Relaxed structures from a DFT study of the aqueous equilibrium [Pb(HO2)(H2O)5]⁺ ⇌ [Pb(HO2)(OH)(H2O)2] + 2 H2O + H⁺; ligand, in any protonation state: peroxide

They can include metastable forms and fragments. Learned potentials proposed many of the starting structures.

A dissolved species (9 H, 6 O and 1 Pb atoms, charge +1, singlet), relaxed in B3LYP-D4 in a continuum of water:
16
pbc="F F F"
Pb 0.66 0.306 0.805
O -0.692 -0.626 -1.868
O -1.107 0.08 -0.659
O 1.497 1.12 -1.691
O -0.972 -1.026 2.322
O -1.045 2.221 1.392
O 0.975 -2.064 -0.27
H -1.371 2.147 2.304
H 1.865 -2.19 -0.633
H -1.683 -1.385 1.765
H 1.43 2.081 -1.814
H 0.001 -0.03 -2.226
H 0.407 -1.838 -1.045
H 2.411 0.898 -1.931
H -1.835 2.112 0.837
H -0.543 -1.805 2.712

A dissolved species (7 H, 5 O and 1 Pb atoms, charge +1, singlet), relaxed in B3LYP-D4 in a continuum of water:
13
pbc="F F F"
Pb 0.393 -1.442 -0.186
O -1.456 0.222 1.798
O -0.138 -0.399 1.793
O 2.666 -0.366 0.531
O -2.148 -1.11 -0.423
O 0.246 0.844 -1.244
H -1.258 1.155 1.603
H 2.555 0.565 0.787
H 3.319 -0.353 -0.187
H -2.202 -0.505 0.357
H -2.387 -0.569 -1.193
H 0.975 1.017 -1.864
H -0.565 0.942 -1.771

A dissolved species (5 H, 4 O and 1 Pb atoms, charge +1, singlet), relaxed in B3LYP-D4 in a continuum of water:
10
pbc="F F F"
Pb 0.781 -1.456 1.008
O -1.469 -1.239 0.659
O -1.791 -0.406 -0.492
O 0.709 -0.79 -1.369
O 0.757 1.022 1.319
H -1.946 0.471 -0.096
H 1.266 -0.019 -1.567
H -0.225 -0.459 -1.365
H 1.648 1.412 1.3
H 0.269 1.464 0.603

A dissolved species (3 H, 3 O and 1 Pb atoms, charge +1, singlet), relaxed in B3LYP-D4 in a continuum of water:
7
pbc="F F F"
Pb -1.605 1.274 -0.405
O 0.172 0.523 -1.59
O 1.015 -0.419 -0.871
O -0.532 -0.109 1.295
H 1.843 0.08 -0.757
H 0.185 -0.493 0.729
H -1.077 -0.855 1.599

A dissolved species (7 H, 5 O and 1 Pb atoms, charge +1, singlet), relaxed in B3LYP-D4 in a continuum of water:
13
pbc="F F F"
Pb 0.864 -0.639 -0.487
O -0.269 -1.385 2.318
O -0.79 -1.226 0.962
O 1.364 0.813 1.686
O -1.109 -1.277 -2.021
O -0.419 1.496 -0.847
H 0.129 2.193 -1.244
H -1.329 -2.22 -1.939
H 2.297 0.872 1.949
H 0.23 -0.552 2.456
H -0.884 -1.155 -2.959
H -1.141 1.349 -1.481
H 1.058 1.731 1.605

A dissolved species (9 H, 6 O and 1 Pb atoms, charge +1, singlet), relaxed in B3LYP-D4 in a continuum of water:
16
pbc="F F F"
Pb 0.096 -0.707 -0.817
O 0.22 0.894 1.883
O -0.812 0.492 0.932
O -0.712 1.316 -2.232
O 1.908 1.086 -0.245
O -2.506 -1.132 -0.906
O 1.113 -1.738 1.555
H 2.781 0.694 -0.081
H -1.118 1.968 -1.637
H -2.952 -0.55 -0.268
H 2.053 -1.978 1.537
H 0.577 0.028 2.176
H -2.873 -0.879 -1.769
H 0.041 1.784 -2.63
H 0.653 -2.539 1.852
H 1.531 1.262 0.65

A dissolved species (9 H, 6 O and 1 Pb atoms, charge +1, singlet), relaxed in B3LYP-D4 in a continuum of water:
16
pbc="F F F"
Pb 0.678 -0.758 -0.035
O -0.203 1.346 0.279
O -1.42 1.528 -0.508
O -1.918 -1.115 -0.077
O 0.064 0.361 -2.552
O 2.495 0.533 1.355
O 0.034 -1.073 2.443
H 0.826 0.781 -2.984
H -2.209 -1.592 -0.87
H -0.852 -1.466 2.515
H 2.128 1.384 1.648
H -0.311 -0.232 -3.222
H -2.098 -0.163 -0.267
H 3.256 0.77 0.8
H -1.092 1.394 -1.424
H 0.623 -1.697 2.898

A dissolved species with 12 outer waters (31 H, 17 O and 1 Pb atoms, charge +1, singlet), relaxed in B3LYP-D4 in a continuum of water:
49
pbc="F F F"
Pb -0.823 -2.277 -0.005
O -3.17 -0.598 1.451
O -1.727 -0.747 1.507
O 1.263 -1.454 1.259
O -3.25 -1.854 -0.972
O -0.287 -0.403 -1.503
H -3.269 0.315 1.069
H 1.4 -0.527 0.943
H 2.02 -1.965 0.863
H -3.539 -1.482 -0.106
H -3.151 -1.052 -1.532
H 0.317 -0.678 -2.241
H -1.106 0.017 -1.873
O 1.832 -3.837 -2.151
H 1.717 -2.958 -2.582
H 0.939 -4.106 -1.886
O 1.378 1.065 0.118
H 0.773 0.671 -0.552
H 0.749 1.475 0.761
O -0.185 -1.171 3.683
H 0.554 -1.349 3.066
H -0.931 -1.047 3.044
O -5.105 3.729 0.745
H -5.377 3.782 1.675
H -4.849 4.637 0.516
O -3.111 1.889 0.313
H -2.308 2.152 0.812
H -3.8 2.573 0.491
O 1.708 -1.237 -3.091
H 1.855 -0.982 -4.014
H 2.431 -0.81 -2.561
O 3.293 -2.672 -0.065
H 2.798 -3.18 -0.749
H 3.515 -1.826 -0.517
O -0.719 1.751 1.728
H -1.053 0.815 1.659
H -0.482 1.843 2.679
O 5.788 1.106 -2.094
H 6.435 1.18 -1.375
H 5.641 2.021 -2.382
O -2.683 0.653 -2.07
H -2.953 1.167 -2.844
H -2.873 1.212 -1.273
O 3.491 -0.196 -1.322
H 2.956 0.393 -0.755
H 4.301 0.309 -1.573
O 0.106 1.476 4.385
H 0.019 0.5 4.231
H -0.528 1.677 5.089

A dissolved species with 12 outer waters (33 H, 18 O and 1 Pb atoms, charge +1, singlet), relaxed in B3LYP-D4 in a continuum of water:
52
pbc="F F F"
Pb 0.129 -0.606 0.897
O -1.102 -1.447 -1.99
O -1.392 -0.521 -0.911
O 1.524 0.798 -0.87
O -1.849 -1.91 2.079
O -1.191 1.522 1.614
O 0.59 -2.821 -0.423
H -1.181 1.554 2.608
H 1.535 -2.746 -0.719
H -2.637 -1.648 1.535
H 1.259 1.719 -0.642
H -0.468 -0.925 -2.565
H 0.027 -2.532 -1.184
H 2.469 0.669 -0.616
H -2.132 1.613 1.33
H -1.64 -2.849 1.842
O 3.159 -2.453 -1.194
H 3.518 -1.614 -0.818
H 3.781 -3.143 -0.919
O -1.05 1.96 -4.287
H -0.665 2.829 -4.474
H -1.447 2.043 -3.383
O 6.066 0.947 -1.79
H 6.898 0.458 -1.692
H 6.303 1.871 -1.611
O 0.681 -0.007 -3.358
H 0.158 0.73 -3.752
H 1.067 0.362 -2.528
O -1.128 1.499 4.314
H -1.313 0.546 4.52
H -0.233 1.664 4.647
O -3.704 -1.033 0.29
H -2.885 -0.901 -0.266
H -3.967 -0.113 0.489
O -3.677 1.814 0.466
H -3.217 1.992 -0.39
H -4.207 2.603 0.656
O -0.989 -4.359 1.217
H -0.313 -3.945 0.632
H -0.486 -4.873 1.867
O -1.791 -1.114 4.683
H -1.816 -1.463 3.756
H -1.136 -1.662 5.143
O -1.964 1.954 -1.7
H -1.258 2.483 -1.271
H -1.723 1.009 -1.471
O 0.155 3.058 -0.168
H 0.38 3.967 0.081
H -0.283 2.65 0.62
O 4.039 -0.01 -0.239
H 4.303 0.028 0.694
H 4.804 0.351 -0.753

A dissolved species with 12 outer waters (35 H, 19 O and 1 Pb atoms, charge +1, singlet), relaxed in B3LYP-D4 in a continuum of water:
55
pbc="F F F"
Pb 0.551 -0.286 1.223
O -1.611 -1.688 -0.694
O -1.251 -0.342 -0.286
O 1.762 -0.606 -1.225
O -1.142 -1.745 2.661
O -0.975 1.351 2.748
O 0.688 -2.931 0.483
H -0.684 2.284 2.909
H 1.434 -3.069 -0.148
H -0.758 -2.633 2.837
H 2.09 0.195 -1.678
H -1.177 -1.753 -1.586
H -0.124 -2.826 -0.054
H 2.443 -1.308 -1.271
H -1.8 1.397 2.211
H -1.272 -1.325 3.54
O 0.845 2.203 0.256
H -0.033 2.64 0.134
H 1.224 2.151 -0.651
O 1.563 -3.871 -3.557
H 0.885 -3.161 -3.423
H 1.074 -4.705 -3.488
O -0.079 -1.782 -2.924
H -0.395 -1.163 -3.624
H 0.594 -1.283 -2.4
O -1.654 3.275 -0.262
H -2.291 2.674 0.194
H -1.937 4.179 -0.062
O 2.828 -3.141 -1.254
H 2.472 -3.513 -2.101
H 3.615 -3.66 -1.033
O 0.077 -4.263 2.764
H 0.43 -3.922 1.906
H 0.842 -4.297 3.358
O -0.081 3.85 3.387
H -0.588 4.582 3.005
H 0.801 3.888 2.94
O -1.14 0.068 -4.683
H -0.505 0.472 -5.293
H -1.208 0.699 -3.927
O 1.585 1.865 -2.389
H 0.612 1.744 -2.536
H 1.863 2.604 -2.95
O 2.278 3.72 1.994
H 2.929 3.155 2.438
H 1.841 3.137 1.322
O -2.988 1.209 0.908
H -2.47 0.499 0.42
H -3.908 0.912 0.964
O -1.109 1.415 -2.322
H -1.148 0.71 -1.615
H -1.409 2.222 -1.859
O -1.522 -0.167 4.925
H -0.764 -0.168 5.529
H -1.304 0.511 4.236

A dissolved species (4 H, 4 O and 1 Pb atoms, singlet), relaxed in B3LYP-D4 in a continuum of water:
9
pbc="F F F"
Pb -0.451 -0.232 1.642
O -0.885 0.213 -1.485
O -1.698 0.227 -0.268
O 1.147 -0.969 -0.176
O 0.481 1.78 1.371
H 1.035 1.976 2.143
H 1.146 -1.935 -0.275
H -1.352 -0.434 -2.041
H 0.578 -0.626 -0.911

A dissolved species (2 H, 3 O and 1 Pb atoms, singlet), relaxed in B3LYP-D4 in a continuum of water:
6
pbc="F F F"
Pb -1.092 0.542 -0.467
O 0.448 0.43 2.153
O 0.721 0.008 0.781
O 0.107 -0.307 -2.119
H 0.225 -0.408 2.593
H -0.409 -0.265 -2.94

A dissolved species (4 H, 4 O and 1 Pb atoms, singlet), relaxed in B3LYP-D4 in a continuum of water:
9
pbc="F F F"
Pb -0.449 0.656 1.454
O 0.847 -1.548 -0.476
O 1.064 -1.023 0.87
O 1.013 2.08 0.546
O -1.175 0.149 -0.911
H 0.499 -2.44 -0.307
H 0.762 2.987 0.783
H -2.046 -0.28 -0.929
H -0.515 -0.582 -1.03

A dissolved species (4 H, 4 O and 1 Pb atoms, singlet), relaxed in B3LYP-D4 in a continuum of water:
9
pbc="F F F"
Pb 1.512 -0.358 0.869
O 0.366 -0.15 -1.578
O -0.926 0.455 -1.361
O 0.214 -2.138 1.137
O -0.365 0.927 1.074
H -0.717 -1.866 1.103
H -0.83 0.739 -0.37
H -0.109 1.855 1.195
H 0.854 0.536 -2.07

A dissolved species (4 H, 4 O and 1 Pb atoms, singlet), relaxed in B3LYP-D4 in a continuum of water:
9
pbc="F F F"
Pb -0.568 -1.595 0.191
O 1.735 0.878 0.698
O 0.692 0.391 1.57
O -2.014 -0.093 -0.589
O 0.972 -0.64 -1.191
H 0.049 1.125 1.578
H -2.895 -0.282 -0.228
H 0.509 -0.122 -1.869
H 1.521 0.339 -0.16

A dissolved species (4 H, 4 O and 1 Pb atoms, singlet), relaxed in B3LYP-D4 in a continuum of water:
9
pbc="F F F"
Pb 0.027 -0.599 1.629
O -1.462 0.977 0.884
O -0.869 1.811 -0.164
O -0.123 -1.684 -0.684
O 1.455 0.798 0.578
H 2.014 0.309 -0.047
H -0.931 -2.217 -0.774
H 0.103 1.585 -0.073
H -0.215 -0.981 -1.35

A dissolved species (6 H, 5 O and 1 Pb atoms, singlet), relaxed in B3LYP-D4 in a continuum of water:
12
pbc="F F F"
Pb 0.817 -0.167 1.015
O -0.608 1.342 -0.039
O -1.674 0.548 -0.663
O 0.004 -1.491 -0.652
O -1.681 -0.823 1.812
O 2.474 0.652 -0.882
H 1.972 1.278 -1.43
H -2.091 -0.367 1.046
H 0.677 -1.577 -1.345
H -1.172 -0.28 -0.923
H 3.21 1.174 -0.523
H -1.928 -0.29 2.584

A dissolved species (6 H, 5 O and 1 Pb atoms, singlet), relaxed in B3LYP-D4 in a continuum of water:
12
pbc="F F F"
Pb -1.208 0.06 -0.028
O 1.68 -1.269 -0.52
O 0.998 -0.008 -0.801
O -0.4 1.148 1.765
O -0.768 2.402 -1.233
O -0.246 -2.133 1.151
H 1.648 -1.733 -1.374
H -1.136 1.35 2.364
H -0.142 2.895 -0.676
H -0.294 2.269 -2.07
H 0.576 -2.062 0.604
H -0.707 -2.918 0.816

A dissolved species with 12 outer waters (28 H, 16 O and 1 Pb atoms, singlet), relaxed in B3LYP-D4 in a continuum of water:
45
pbc="F F F"
Pb -0.422 0.209 2.304
O -1.679 1.265 0.651
O -0.824 1.727 -0.436
O 0.058 -1.614 0.689
O 1.204 1.444 1.261
H 1.936 0.869 0.952
H -0.725 -2.218 0.613
H 0.064 1.761 0.024
H 0.14 -1.222 -0.229
O 3.397 -0.163 0.389
H 3.204 -1.066 0.749
H 4.283 0.067 0.703
O -2.179 -2.99 0.065
H -2.072 -2.925 -0.923
H -2.454 -3.898 0.26
O 2.54 -2.592 1.284
H 2.612 -2.705 2.244
H 1.599 -2.338 1.123
O 0.057 -0.514 -1.744
H 0.983 -0.26 -2
H -0.352 0.32 -1.404
O -4.049 -0.686 -2.516
H -4.913 -1.103 -2.655
H -3.966 -0.584 -1.534
O 2.289 2.988 -2.412
H 2.231 3.319 -1.479
H 3.052 3.445 -2.796
O -3.543 -0.535 0.178
H -2.797 0.134 0.247
H -3.108 -1.413 0.232
O -1.826 -2.382 -2.546
H -2.633 -1.828 -2.655
H -1.11 -1.728 -2.373
O 2.008 3.784 0.192
H 2.843 4.03 0.617
H 1.725 2.942 0.643
O 2.615 0.245 -2.242
H 2.539 1.227 -2.318
H 2.973 0.091 -1.338
O -4.273 -0.178 2.846
H -4.059 -0.338 1.896
H -4.312 -1.063 3.238
O 2.248 2.524 3.549
H 2.805 1.831 3.935
H 1.893 2.123 2.713

A dissolved species with 12 outer waters (30 H, 17 O and 1 Pb atoms, singlet), relaxed in B3LYP-D4 in a continuum of water:
48
pbc="F F F"
Pb 1.156 0.043 0.907
O 0.178 2.092 0.232
O -0.506 1.942 -1.046
O 0.288 -0.591 -1.131
O -1.161 -0.813 1.771
O 3.156 0.925 -0.598
H 3.155 1.895 -0.418
H -1.949 -0.816 1.17
H 1.016 -0.61 -1.785
H -0.293 0.988 -1.28
H 3.928 0.498 -0.158
H -1.4 -0.223 2.532
O -3.198 1.928 -0.415
H -2.253 1.954 -0.705
H -3.356 0.976 -0.219
O -1.808 0.971 3.716
H -1.796 1.749 3.094
H -1.092 1.138 4.347
O 0.841 -3.26 -0.494
H 0.545 -3.35 0.442
H 0.539 -2.357 -0.756
O 3.458 -2.774 -0.961
H 3.902 -3.601 -1.199
H 2.526 -3.027 -0.716
O 4.942 -0.884 0.411
H 4.878 -1.03 1.367
H 4.418 -1.615 0.003
O 2.379 3.512 -0.234
H 1.508 3.055 -0.041
H 2.593 4.006 0.572
O -4.905 2.82 -2.371
H -4.294 2.508 -1.657
H -5.482 3.464 -1.935
O -1.779 2.929 1.853
H -2.525 2.699 1.263
H -0.996 2.655 1.296
O -0.145 -3.334 2.105
H -0.542 -2.428 2.083
H 0.538 -3.291 2.79
O 2.725 -0.715 -2.774
H 2.942 0.011 -2.149
H 3.027 -1.511 -2.289
O -3.29 -0.797 0.065
H -2.899 -1.161 -0.776
H -4.067 -1.34 0.265
O -1.965 -1.536 -2.138
H -1.852 -2.492 -2.247
H -1.082 -1.204 -1.792

A dissolved species with 12 outer waters (34 H, 19 O and 1 Pb atoms, singlet), relaxed in B3LYP-D4 in a continuum of water:
54
pbc="F F F"
Pb 0.836 -0.938 0.638
O -1.513 -1.006 0.704
O -1.899 -1.859 1.817
O 0.31 -0.507 -1.535
O -0.774 -0.203 3.769
O 1.518 1.44 1.081
O -0.628 -4.026 0.68
O 0.561 -3.219 -1.731
H -1.5 -2.726 1.546
H 1.139 -0.22 -1.963
H 0.152 -0.511 3.909
H -1.165 -0.847 3.138
H 0.852 1.875 1.689
H 1.636 2.005 0.274
H -0.198 -3.769 -0.173
H 0.084 -4.415 1.21
H 1.533 -3.142 -1.625
H 0.306 -2.263 -1.822
O 3.273 -2.268 -1.45
H 3.164 -1.317 -1.663
H 3.632 -2.279 -0.55
O -1.604 1.032 -2.447
H -0.864 0.438 -2.1
H -2.163 0.443 -3.001
O 1.852 -1.009 4.203
H 2.484 -0.451 3.684
H 1.985 -1.91 3.872
O 3.514 0.665 2.784
H 2.885 1.002 2.1
H 4.204 0.201 2.286
O -0.694 3.499 -1.652
H -1.114 3.556 -0.764
H -1.083 2.684 -2.046
O -0.284 2.347 2.81
H -0.986 2.689 2.209
H -0.58 1.458 3.124
O -3.03 1.064 -0.071
H -2.552 0.307 0.358
H -2.608 1.097 -0.964
O 1.863 2.789 -1.231
H 2.407 3.59 -1.209
H 0.932 3.092 -1.433
O 2.957 0.463 -2.273
H 3.197 0.606 -3.2
H 2.612 1.33 -1.954
O -1.975 3.322 0.864
H -2.448 2.492 0.564
H -2.671 3.958 1.085
O -3.195 -0.927 -3.613
H -2.77 -1.423 -4.329
H -3.042 -1.469 -2.797
O -2.734 -2.31 -1.31
H -3.552 -2.625 -0.9
H -2.262 -1.805 -0.589
